Relaxed structures from a DFT study of interstitial C at the coherent twin boundary on (111) in Ir (Fm-3m)

They can include metastable forms and reference structures, such as a clean host or a free molecule. Learned potentials proposed many of the starting structures, and made any amorphous part.

A guest at one site (CIr192), relaxed in r2SCAN:
193
Lattice="8.1569 -4.7094 0 0 9.4187 0 0 0 35.5277" pbc="T T T"
Ir 4.078 -2.353 0.013
Ir 6.798 -2.355 0.013
Ir -0.001 0 0.012
Ir 2.719 0.002 0.011
Ir 5.438 0 0.012
Ir 1.36 2.355 0.011
Ir 4.077 2.355 0.011
Ir 6.796 2.355 0.013
Ir 0.001 4.71 0.013
Ir 2.719 4.71 0.012
Ir 5.437 4.71 0.013
Ir 1.359 7.066 0.013
Ir 5.438 -3.139 2.228
Ir 1.359 -0.784 2.228
Ir 4.078 -0.784 2.228
Ir 6.797 -0.784 2.23
Ir 0 1.571 2.228
Ir 2.719 1.57 2.231
Ir 5.438 1.571 2.228
Ir 1.359 3.925 2.228
Ir 4.078 3.925 2.228
Ir 6.797 3.925 2.23
Ir 0 6.28 2.228
Ir 2.719 6.28 2.23
Ir 6.797 -3.924 4.448
Ir 2.719 -1.569 4.448
Ir 5.437 -1.569 4.448
Ir 1.359 0.786 4.448
Ir 4.078 0.786 4.448
Ir 6.797 0.786 4.448
Ir 0 3.14 4.448
Ir 2.719 3.14 4.448
Ir 5.437 3.14 4.448
Ir 1.359 5.495 4.448
Ir 4.078 5.495 4.448
Ir 0 7.849 4.448
Ir 4.078 -2.354 6.653
Ir 6.797 -2.354 6.653
Ir 0 0.001 6.652
Ir 2.719 0 6.653
Ir 5.437 0.001 6.652
Ir 1.359 2.356 6.653
Ir 4.079 2.356 6.653
Ir 6.797 2.355 6.653
Ir 0 4.71 6.653
Ir 2.719 4.71 6.652
Ir 5.438 4.71 6.653
Ir 1.359 7.065 6.653
Ir 5.438 -3.139 8.877
Ir 1.359 -0.784 8.877
Ir 4.078 -0.784 8.877
Ir 6.797 -0.784 8.878
Ir 0 1.57 8.877
Ir 2.719 1.57 8.879
Ir 5.438 1.57 8.877
Ir 1.359 3.925 8.877
Ir 4.078 3.925 8.877
Ir 6.797 3.925 8.878
Ir 0 6.28 8.877
Ir 2.719 6.28 8.878
Ir 4.078 -2.354 11.103
Ir 6.797 -2.354 11.103
Ir 0 0.001 11.102
Ir 2.719 0.001 11.104
Ir 5.438 0.001 11.102
Ir 1.359 2.355 11.104
Ir 4.078 2.355 11.104
Ir 6.797 2.355 11.103
Ir 0 4.71 11.103
Ir 2.719 4.71 11.102
Ir 5.438 4.71 11.103
Ir 1.359 7.065 11.103
Ir 6.797 -3.924 13.307
Ir 2.719 -1.569 13.307
Ir 5.438 -1.569 13.307
Ir 1.359 0.785 13.308
Ir 4.079 0.785 13.308
Ir 6.797 0.785 13.307
Ir 0 3.14 13.307
Ir 2.719 3.141 13.308
Ir 5.437 3.14 13.307
Ir 1.359 5.495 13.307
Ir 4.078 5.495 13.307
Ir -0.001 7.85 13.307
Ir 5.438 -3.139 15.528
Ir 1.359 -0.784 15.526
Ir 4.078 -0.784 15.526
Ir 6.798 -0.785 15.527
Ir 0 1.57 15.526
Ir 2.719 1.57 15.527
Ir 5.437 1.57 15.526
Ir 1.36 3.925 15.526
Ir 4.078 3.925 15.526
Ir 6.796 3.925 15.527
Ir 0 6.28 15.528
Ir 2.719 6.281 15.527
Ir 8.156 -4.709 17.745
Ir 4.078 -2.352 17.742
Ir 6.798 -2.355 17.742
Ir 2.719 0.001 17.744
Ir 5.438 0 17.745
Ir 1.359 2.355 17.744
Ir 4.078 2.355 17.744
Ir 6.796 2.354 17.742
Ir 0.001 4.709 17.742
Ir 2.719 4.711 17.745
Ir 5.436 4.709 17.742
Ir 1.359 7.066 17.742
Ir 6.796 -3.922 19.963
Ir 5.437 -1.571 19.963
Ir 8.155 -1.568 19.957
Ir 1.355 0.783 19.958
Ir 4.082 0.783 19.958
Ir 6.798 0.787 19.963
Ir 2.719 3.145 19.958
Ir 5.439 3.141 19.957
Ir 1.357 5.495 19.963
Ir 4.08 5.495 19.963
Ir 0.001 7.848 19.963
Ir 2.719 7.848 19.957
Ir 2.719 1.57 22.145
Ir 5.438 -3.139 22.182
Ir 8.15 -3.145 22.177
Ir 4.087 -0.787 22.177
Ir 6.8 -0.786 22.181
Ir 5.444 1.564 22.177
Ir 1.361 3.934 22.177
Ir 4.076 3.934 22.177
Ir 6.794 3.923 22.181
Ir 0 6.28 22.182
Ir 2.719 6.283 22.181
Ir 1.351 8.632 22.177
Ir 2.719 -0.087 24.337
Ir 1.284 2.399 24.337
Ir 4.154 2.399 24.337
Ir 4.09 -2.358 24.403
Ir 6.787 -2.363 24.403
Ir 5.467 -0.017 24.393
Ir 6.807 2.347 24.403
Ir 0.002 4.723 24.403
Ir 2.719 4.744 24.393
Ir 5.435 4.723 24.403
Ir 8.127 4.693 24.393
Ir 1.347 7.06 24.403
C 2.719 1.57 25.504
Ir 6.795 -3.919 26.652
Ir 5.434 -1.573 26.652
Ir 8.132 -1.555 26.658
Ir 1.283 0.742 26.701
Ir 4.154 0.742 26.701
Ir 6.799 0.791 26.652
Ir 2.719 3.228 26.701
Ir 5.462 3.154 26.658
Ir 1.354 5.494 26.652
Ir 4.084 5.494 26.652
Ir 0.003 7.845 26.652
Ir 2.719 7.821 26.658
Ir 4.08 -2.354 28.892
Ir 6.797 -2.356 28.892
Ir 2.719 -0.005 28.907
Ir 5.451 -0.007 28.919
Ir 1.354 2.358 28.907
Ir 4.083 2.358 28.907
Ir 6.798 2.353 28.892
Ir 0.001 4.711 28.892
Ir 2.719 4.725 28.919
Ir 5.436 4.711 28.892
Ir 8.143 4.702 28.919
Ir 1.357 7.065 28.892
Ir 5.438 -3.139 31.103
Ir 8.155 -3.139 31.101
Ir 4.079 -0.785 31.101
Ir 6.803 -0.788 31.113
Ir 2.719 1.57 31.103
Ir 5.439 1.57 31.101
Ir 1.359 3.926 31.101
Ir 4.079 3.926 31.101
Ir 6.791 3.922 31.113
Ir 0 6.28 31.103
Ir 2.719 6.287 31.113
Ir 1.358 8.633 31.101
Ir 6.797 -3.924 33.325
Ir 2.719 -1.569 33.323
Ir 5.438 -1.57 33.325
Ir 1.359 0.785 33.322
Ir 4.079 0.785 33.322
Ir 6.797 0.786 33.325
Ir 0 3.14 33.323
Ir 2.719 3.141 33.322
Ir 5.437 3.14 33.323
Ir 1.359 5.495 33.325
Ir 4.079 5.495 33.325
Ir 0 7.849 33.325

A guest at one site (CIr192), relaxed in r2SCAN:
193
Lattice="8.1569 -4.7094 0 0 9.4187 0 0 0 35.5277" pbc="T T T"
Ir 4.084 -2.357 0.028
Ir 6.796 -2.351 0.021
Ir 0 0.001 0.021
Ir 2.721 0 0.021
Ir 5.437 0.001 0.02
Ir 1.36 2.358 0.021
Ir 4.072 2.353 0.028
Ir 6.795 2.354 0.021
Ir 0 4.717 0.028
Ir 2.719 4.71 0.02
Ir 5.435 4.71 0.021
Ir 1.361 7.063 0.021
Ir 5.44 -3.14 2.237
Ir 1.359 -0.784 2.236
Ir 4.079 -0.784 2.237
Ir 6.797 -0.783 2.237
Ir 0 1.571 2.236
Ir 2.716 1.57 2.237
Ir 5.437 1.57 2.237
Ir 1.359 3.926 2.237
Ir 4.077 3.925 2.237
Ir 6.797 3.925 2.236
Ir 0 6.283 2.237
Ir 2.719 6.28 2.237
Ir 6.797 -3.923 4.454
Ir 2.719 -1.569 4.454
Ir 5.438 -1.569 4.454
Ir 1.359 0.786 4.454
Ir 4.078 0.786 4.454
Ir 6.797 0.786 4.454
Ir 0 3.141 4.454
Ir 2.718 3.141 4.454
Ir 5.437 3.14 4.454
Ir 1.359 5.496 4.454
Ir 4.078 5.495 4.454
Ir 0 7.85 4.454
Ir 4.078 -2.354 6.658
Ir 6.797 -2.354 6.657
Ir 0 0.001 6.655
Ir 2.718 0.001 6.657
Ir 5.437 0.001 6.657
Ir 1.359 2.356 6.657
Ir 4.078 2.356 6.658
Ir 6.797 2.356 6.657
Ir 0 4.71 6.658
Ir 2.719 4.71 6.657
Ir 5.438 4.711 6.657
Ir 1.359 7.065 6.657
Ir 5.438 -3.139 8.88
Ir 1.358 -0.783 8.88
Ir 4.078 -0.784 8.88
Ir 6.797 -0.784 8.88
Ir 0 1.57 8.88
Ir 2.718 1.571 8.88
Ir 5.438 1.571 8.88
Ir 1.359 3.925 8.88
Ir 4.078 3.925 8.88
Ir 6.798 3.926 8.88
Ir 0 6.28 8.88
Ir 2.718 6.281 8.88
Ir 4.078 -2.354 11.103
Ir 6.797 -2.353 11.103
Ir 0 0.001 11.104
Ir 2.719 0.001 11.103
Ir 5.437 0.001 11.102
Ir 1.359 2.356 11.103
Ir 4.078 2.356 11.103
Ir 6.797 2.355 11.103
Ir 0 4.711 11.103
Ir 2.719 4.71 11.102
Ir 5.437 4.711 11.103
Ir 1.359 7.065 11.103
Ir 6.797 -3.924 13.306
Ir 2.718 -1.569 13.306
Ir 5.437 -1.569 13.305
Ir 1.359 0.786 13.306
Ir 4.078 0.786 13.305
Ir 6.797 0.786 13.305
Ir 0 3.141 13.306
Ir 2.719 3.141 13.305
Ir 5.438 3.141 13.306
Ir 1.359 5.495 13.305
Ir 4.078 5.495 13.305
Ir 0 7.85 13.306
Ir 5.438 -3.139 15.523
Ir 1.359 -0.784 15.524
Ir 4.078 -0.784 15.523
Ir 6.797 -0.783 15.523
Ir 0 1.571 15.524
Ir 2.718 1.57 15.523
Ir 5.437 1.571 15.523
Ir 1.359 3.926 15.523
Ir 4.078 3.926 15.523
Ir 6.797 3.925 15.524
Ir 0 6.281 15.523
Ir 2.719 6.28 15.523
Ir 4.079 -2.354 17.737
Ir 6.798 -2.354 17.737
Ir 0 0.001 17.741
Ir 2.718 0 17.737
Ir 5.437 0.001 17.736
Ir 1.358 2.356 17.737
Ir 4.077 2.355 17.737
Ir 6.797 2.356 17.737
Ir 0 4.712 17.737
Ir 2.719 4.71 17.736
Ir 5.438 4.71 17.737
Ir 1.359 7.066 17.737
Ir 5.441 -1.569 19.948
Ir 4.076 0.783 19.948
Ir 6.796 0.789 19.948
Ir 2.715 3.14 19.948
Ir 1.36 5.498 19.948
Ir 4.08 5.493 19.948
Ir 6.797 -3.923 19.955
Ir 2.719 -1.569 19.953
Ir 1.359 0.786 19.955
Ir 0 3.142 19.953
Ir 5.437 3.14 19.953
Ir 0 7.85 19.955
Ir 5.435 -3.137 22.169
Ir 1.364 -0.786 22.17
Ir 4.084 -0.786 22.168
Ir 6.796 -0.778 22.168
Ir 0 1.576 22.17
Ir 2.721 1.572 22.169
Ir 5.433 1.567 22.168
Ir 1.36 3.932 22.168
Ir 4.072 3.923 22.168
Ir 6.792 3.923 22.17
Ir 0 6.277 22.169
Ir 2.723 6.276 22.168
Ir 0 0.001 24.345
Ir 4.078 -2.353 24.387
Ir 6.799 -2.335 24.361
Ir 2.734 -0.01 24.361
Ir 5.437 0.001 24.381
Ir 6.78 2.348 24.361
Ir 1.357 2.374 24.361
Ir 4.078 2.356 24.387
Ir 0 4.71 24.387
Ir 2.719 4.71 24.381
Ir 5.422 4.7 24.361
Ir 1.376 7.058 24.361
Ir 6.653 -3.84 26.508
Ir 1.503 0.869 26.508
Ir 0 7.683 26.508
Ir 2.723 -1.571 26.637
Ir 5.427 -1.538 26.644
Ir 4.109 0.78 26.644
Ir 6.776 0.762 26.644
Ir 0 3.146 26.637
Ir 5.433 3.138 26.637
Ir 2.729 3.171 26.644
Ir 1.38 5.471 26.644
Ir 4.047 5.489 26.644
C 0 0.001 27.318
Ir 4.076 -2.353 28.881
Ir 6.797 -2.353 28.89
Ir 2.719 0.001 28.89
Ir 5.437 0.001 28.89
Ir 1.359 2.356 28.89
Ir 4.08 2.357 28.881
Ir 6.796 2.356 28.89
Ir 0 4.709 28.881
Ir 2.719 4.71 28.89
Ir 5.437 4.71 28.89
Ir 1.36 7.065 28.89
Ir 0 0.001 29.184
Ir 5.44 -3.14 31.097
Ir 4.083 -0.784 31.105
Ir 6.794 -0.779 31.105
Ir 2.716 1.57 31.097
Ir 5.435 1.566 31.105
Ir 1.362 3.93 31.105
Ir 4.073 3.926 31.105
Ir 0 6.283 31.097
Ir 2.721 6.275 31.105
Ir 1.406 -0.811 31.166
Ir 0 1.625 31.166
Ir 6.75 3.898 31.166
Ir 6.793 -3.921 33.338
Ir 5.435 -1.568 33.327
Ir 1.363 0.788 33.338
Ir 4.079 0.788 33.327
Ir 6.798 0.784 33.327
Ir 2.721 3.141 33.327
Ir 1.358 5.493 33.327
Ir 4.077 5.497 33.327
Ir 0 7.846 33.338
Ir 2.729 -1.575 33.351
Ir 5.427 3.134 33.351
Ir 0 3.153 33.351

A guest at one site (CIr192), relaxed in r2SCAN:
193
Lattice="8.1569 -4.7094 0 0 9.4187 0 0 0 35.5277" pbc="T T T"
Ir 4.078 -2.354 0.007
Ir 6.797 -2.354 0.007
Ir 0 0.001 0.007
Ir 2.719 0.001 0.008
Ir 5.437 0.001 0.007
Ir 1.36 2.355 0.008
Ir 4.078 2.355 0.008
Ir 6.797 2.356 0.007
Ir 0 4.71 0.007
Ir 2.719 4.709 0.007
Ir 5.438 4.71 0.007
Ir 1.36 7.065 0.007
Ir 5.438 -3.139 2.223
Ir 1.359 -0.784 2.223
Ir 4.078 -0.784 2.223
Ir 6.797 -0.784 2.223
Ir 0 1.57 2.223
Ir 2.719 1.57 2.222
Ir 5.438 1.57 2.223
Ir 1.359 3.925 2.223
Ir 4.078 3.925 2.223
Ir 6.797 3.925 2.223
Ir 0 6.28 2.223
Ir 2.719 6.28 2.223
Ir 6.797 -3.924 4.441
Ir 2.719 -1.569 4.442
Ir 5.438 -1.569 4.441
Ir 1.36 0.786 4.442
Ir 4.078 0.786 4.442
Ir 6.797 0.785 4.441
Ir 0 3.14 4.442
Ir 2.719 3.14 4.442
Ir 5.438 3.14 4.442
Ir 1.359 5.495 4.441
Ir 4.078 5.495 4.441
Ir 0 7.85 4.441
Ir 4.078 -2.354 6.646
Ir 6.797 -2.354 6.646
Ir 0 0 6.645
Ir 2.719 0 6.645
Ir 5.438 0 6.645
Ir 1.359 2.355 6.645
Ir 4.078 2.355 6.645
Ir 6.797 2.355 6.646
Ir 0 4.71 6.646
Ir 2.719 4.71 6.645
Ir 5.438 4.71 6.646
Ir 1.359 7.065 6.646
Ir 5.438 -3.139 8.87
Ir 1.359 -0.785 8.87
Ir 4.078 -0.785 8.87
Ir 6.797 -0.784 8.869
Ir 0 1.571 8.87
Ir 2.719 1.57 8.87
Ir 5.438 1.571 8.87
Ir 1.359 3.925 8.87
Ir 4.079 3.925 8.87
Ir 6.797 3.925 8.869
Ir 0 6.28 8.87
Ir 2.719 6.28 8.869
Ir 4.078 -2.354 11.094
Ir 6.798 -2.354 11.094
Ir -0.001 0 11.093
Ir 2.719 0.001 11.094
Ir 5.438 0 11.093
Ir 1.359 2.355 11.094
Ir 4.078 2.355 11.094
Ir 6.797 2.355 11.094
Ir 0 4.71 11.094
Ir 2.719 4.71 11.093
Ir 5.437 4.71 11.094
Ir 1.359 7.065 11.094
Ir 6.797 -3.924 13.298
Ir 2.719 -1.568 13.298
Ir 5.438 -1.57 13.298
Ir 1.359 0.785 13.298
Ir 4.079 0.785 13.298
Ir 6.798 0.785 13.298
Ir 0.001 3.139 13.298
Ir 2.719 3.141 13.298
Ir 5.436 3.139 13.298
Ir 1.359 5.496 13.298
Ir 4.078 5.496 13.298
Ir -0.001 7.849 13.298
Ir 5.438 -3.139 15.519
Ir 8.156 -3.14 15.517
Ir 1.358 -0.785 15.517
Ir 4.08 -0.785 15.517
Ir 6.802 -0.787 15.512
Ir 2.719 1.57 15.518
Ir 5.439 1.569 15.517
Ir 1.36 3.926 15.517
Ir 4.078 3.926 15.517
Ir 6.792 3.922 15.512
Ir 0 6.28 15.519
Ir 2.719 6.285 15.512
Ir 6.796 -2.353 17.738
Ir 2.719 -0.003 17.729
Ir 5.447 -0.005 17.722
Ir 8.155 0.001 17.738
Ir 1.356 2.357 17.729
Ir 4.081 2.357 17.729
Ir 6.798 2.357 17.738
Ir 2.719 4.721 17.722
Ir 5.439 4.71 17.738
Ir 8.148 4.705 17.722
Ir 1.36 7.063 17.738
Ir 4.078 7.063 17.738
Ir 1.327 0.767 19.914
Ir 4.111 0.767 19.914
Ir 2.719 3.178 19.914
Ir 6.794 -3.922 19.958
Ir 2.719 -1.57 19.962
Ir 5.438 -1.573 19.958
Ir 8.156 -1.569 19.962
Ir 6.8 0.787 19.958
Ir 5.439 3.141 19.962
Ir 1.356 5.497 19.958
Ir 4.081 5.497 19.958
Ir 0 7.846 19.958
Ir 2.719 1.57 21.933
Ir 5.438 -3.139 22.195
Ir 8.148 -3.139 22.185
Ir 4.082 -0.792 22.185
Ir 6.793 -0.782 22.192
Ir 5.446 1.571 22.185
Ir 1.355 3.932 22.185
Ir 4.083 3.932 22.185
Ir 6.801 3.927 22.192
Ir 0 6.28 22.195
Ir 2.719 6.275 22.192
Ir 1.355 8.627 22.185
C 2.719 1.57 23.824
Ir 6.76 -2.35 24.41
Ir 5.445 -0.003 24.414
Ir 8.135 0.031 24.41
Ir 6.834 2.359 24.41
Ir 2.719 4.718 24.414
Ir 5.46 4.74 24.41
Ir 8.15 4.706 24.414
Ir 1.344 7.031 24.41
Ir 4.093 7.031 24.41
Ir 2.719 -0.207 24.505
Ir 1.18 2.459 24.505
Ir 4.258 2.459 24.505
Ir 6.799 -3.918 26.658
Ir 5.432 -1.57 26.658
Ir 8.13 -1.554 26.703
Ir 1.354 0.782 26.677
Ir 4.084 0.782 26.677
Ir 6.795 0.791 26.658
Ir 2.719 3.147 26.677
Ir 5.464 3.156 26.703
Ir 1.355 5.49 26.658
Ir 4.082 5.49 26.658
Ir 0.006 7.848 26.658
Ir 2.719 7.819 26.703
Ir 4.082 -2.357 28.901
Ir 6.792 -2.356 28.901
Ir 0 0 28.893
Ir 2.719 -0.001 28.893
Ir 5.438 0 28.893
Ir 8.156 0.006 28.901
Ir 1.358 2.356 28.893
Ir 4.08 2.356 28.893
Ir 6.802 2.353 28.901
Ir 2.719 4.71 28.893
Ir 5.439 4.715 28.901
Ir 1.355 7.061 28.901
Ir 5.438 -3.139 31.109
Ir 8.155 -3.139 31.099
Ir 4.079 -0.786 31.099
Ir 6.795 -0.783 31.1
Ir 2.719 1.57 31.099
Ir 5.439 1.57 31.099
Ir 1.358 3.926 31.099
Ir 4.079 3.926 31.099
Ir 6.799 3.926 31.1
Ir 0 6.28 31.109
Ir 2.719 6.277 31.1
Ir 1.359 8.633 31.099
Ir 6.798 -3.925 33.321
Ir 2.719 -1.568 33.319
Ir 5.438 -1.568 33.321
Ir 1.359 0.786 33.317
Ir 4.078 0.786 33.317
Ir 6.796 0.785 33.321
Ir 0.001 3.139 33.319
Ir 2.719 3.14 33.317
Ir 5.436 3.139 33.319
Ir 1.36 5.495 33.321
Ir 4.077 5.495 33.321
Ir 0 7.851 33.321

A guest at one site (CIr192), relaxed in r2SCAN:
193
Lattice="8.1569 -4.7094 0 0 9.4187 0 0 0 35.5277" pbc="T T T"
Ir 4.078 -2.354 0.002
Ir 6.797 -2.354 0.003
Ir 0 0 0.002
Ir 2.719 0 0.002
Ir 5.438 0.001 0.002
Ir 1.359 2.356 0.002
Ir 4.078 2.355 0.003
Ir 6.797 2.355 0.002
Ir 0 4.71 0.002
Ir 2.719 4.71 0.002
Ir 5.438 4.71 0.002
Ir 1.359 7.065 0.003
Ir 5.438 -3.139 2.219
Ir 1.359 -0.784 2.219
Ir 4.078 -0.784 2.219
Ir 6.797 -0.784 2.219
Ir 0 1.57 2.219
Ir 2.718 1.57 2.219
Ir 5.438 1.57 2.219
Ir 1.359 3.925 2.219
Ir 4.078 3.925 2.219
Ir 6.797 3.925 2.219
Ir 0 6.28 2.219
Ir 2.719 6.28 2.219
Ir 6.797 -3.924 4.439
Ir 2.719 -1.569 4.439
Ir 5.438 -1.569 4.439
Ir 1.359 0.785 4.439
Ir 4.078 0.786 4.439
Ir 6.797 0.785 4.439
Ir 0 3.14 4.439
Ir 2.719 3.14 4.439
Ir 5.438 3.14 4.439
Ir 1.359 5.495 4.439
Ir 4.078 5.495 4.439
Ir 0 7.849 4.439
Ir 4.078 -2.354 6.644
Ir 6.797 -2.354 6.644
Ir 0 0.001 6.645
Ir 2.719 0.001 6.645
Ir 5.438 0.001 6.644
Ir 1.359 2.355 6.645
Ir 4.078 2.355 6.644
Ir 6.797 2.355 6.644
Ir 0 4.71 6.644
Ir 2.719 4.71 6.644
Ir 5.438 4.71 6.644
Ir 1.359 7.065 6.644
Ir 5.438 -3.139 8.87
Ir 1.359 -0.785 8.871
Ir 4.078 -0.784 8.87
Ir 6.797 -0.784 8.87
Ir 0 1.57 8.871
Ir 2.719 1.57 8.871
Ir 5.438 1.57 8.87
Ir 1.359 3.925 8.87
Ir 4.078 3.925 8.87
Ir 6.797 3.925 8.87
Ir 0 6.28 8.87
Ir 2.719 6.28 8.87
Ir 4.079 -2.354 11.095
Ir 6.797 -2.354 11.095
Ir 0 0 11.096
Ir 2.719 0 11.096
Ir 5.438 0 11.095
Ir 1.359 2.355 11.096
Ir 4.078 2.355 11.095
Ir 6.797 2.355 11.095
Ir 0 4.71 11.095
Ir 2.719 4.71 11.095
Ir 5.437 4.71 11.095
Ir 1.359 7.065 11.095
Ir 6.797 -3.924 13.301
Ir 2.719 -1.569 13.301
Ir 5.438 -1.57 13.301
Ir 1.359 0.785 13.301
Ir 4.078 0.785 13.301
Ir 6.797 0.785 13.302
Ir 0 3.14 13.301
Ir 2.718 3.14 13.301
Ir 5.437 3.14 13.301
Ir 1.359 5.496 13.301
Ir 4.078 5.495 13.302
Ir -0.001 7.85 13.301
Ir 5.439 -3.14 15.52
Ir 1.359 -0.784 15.521
Ir 4.079 -0.785 15.523
Ir 6.798 -0.785 15.52
Ir 0 1.57 15.521
Ir 2.718 1.57 15.521
Ir 5.436 1.57 15.52
Ir 1.359 3.926 15.523
Ir 4.077 3.924 15.52
Ir 6.796 3.925 15.523
Ir 0 6.281 15.52
Ir 2.719 6.281 15.52
Ir 6.795 -2.353 17.737
Ir 2.722 -0.002 17.735
Ir 5.439 0.002 17.741
Ir 8.155 0.001 17.741
Ir 1.359 2.359 17.735
Ir 4.081 2.357 17.737
Ir 6.798 2.354 17.741
Ir 2.72 4.71 17.741
Ir 5.437 4.711 17.741
Ir 8.153 4.708 17.735
Ir 1.359 7.062 17.737
Ir 4.078 7.063 17.741
Ir 1.359 0.785 19.921
Ir 2.725 -1.572 19.954
Ir 5.438 -1.569 19.96
Ir 4.083 0.781 19.954
Ir 6.797 0.785 19.959
Ir 0.001 3.147 19.954
Ir 2.718 3.147 19.954
Ir 5.438 3.14 19.96
Ir 8.151 3.138 19.954
Ir 1.359 5.495 19.96
Ir 4.078 5.495 19.959
Ir 6.792 5.491 19.954
Ir 8.082 -3.096 22.129
Ir 2.793 1.613 22.129
Ir 1.359 8.548 22.129
Ir 4.107 -0.801 22.181
Ir 6.799 -0.774 22.195
Ir 5.446 1.563 22.195
Ir 8.146 1.567 22.195
Ir 4.076 3.936 22.195
Ir 6.769 3.908 22.181
Ir 1.359 3.958 22.181
Ir 2.729 6.276 22.195
Ir 5.429 6.273 22.195
C 1.359 0.785 23.312
Ir 6.769 -2.338 24.426
Ir 5.447 0.009 24.412
Ir 8.145 0.005 24.412
Ir 6.799 2.343 24.412
Ir 4.107 2.372 24.426
Ir 2.73 4.714 24.412
Ir 5.428 4.718 24.412
Ir 1.359 7.032 24.426
Ir 4.076 7.052 24.412
Ir 2.794 -0.043 24.48
Ir 1.359 2.443 24.48
Ir 8.081 4.666 24.48
Ir 6.793 -3.921 26.665
Ir 5.438 -1.57 26.654
Ir 8.152 -1.567 26.665
Ir 1.359 0.785 26.697
Ir 4.082 0.788 26.665
Ir 6.797 0.785 26.655
Ir 2.723 3.142 26.665
Ir 5.437 3.14 26.654
Ir 1.359 5.495 26.654
Ir 4.078 5.495 26.655
Ir 0 7.845 26.665
Ir 2.718 7.845 26.665
Ir 6.796 -2.353 28.887
Ir 2.722 -0.001 28.891
Ir 5.438 0.002 28.885
Ir 8.155 0 28.885
Ir 1.359 2.359 28.891
Ir 4.079 2.356 28.887
Ir 6.798 2.354 28.885
Ir 2.72 4.709 28.885
Ir 5.437 4.712 28.885
Ir 8.154 4.708 28.891
Ir 1.359 7.063 28.887
Ir 4.077 7.063 28.885
Ir 5.436 -3.139 31.094
Ir 8.155 -3.138 31.093
Ir 4.08 -0.785 31.093
Ir 6.796 -0.783 31.094
Ir 2.72 1.571 31.093
Ir 5.44 1.57 31.094
Ir 8.156 1.569 31.094
Ir 1.359 3.927 31.093
Ir 4.079 3.927 31.094
Ir 6.796 3.924 31.093
Ir 2.72 6.278 31.094
Ir 1.359 8.633 31.093
Ir 6.798 -3.924 33.313
Ir 2.719 -1.569 33.313
Ir 5.438 -1.57 33.314
Ir 1.359 0.785 33.312
Ir 4.078 0.785 33.313
Ir 6.797 0.785 33.314
Ir 0 3.14 33.313
Ir 2.718 3.14 33.313
Ir 5.437 3.14 33.314
Ir 1.359 5.496 33.314
Ir 4.078 5.495 33.314
Ir 0 7.85 33.313
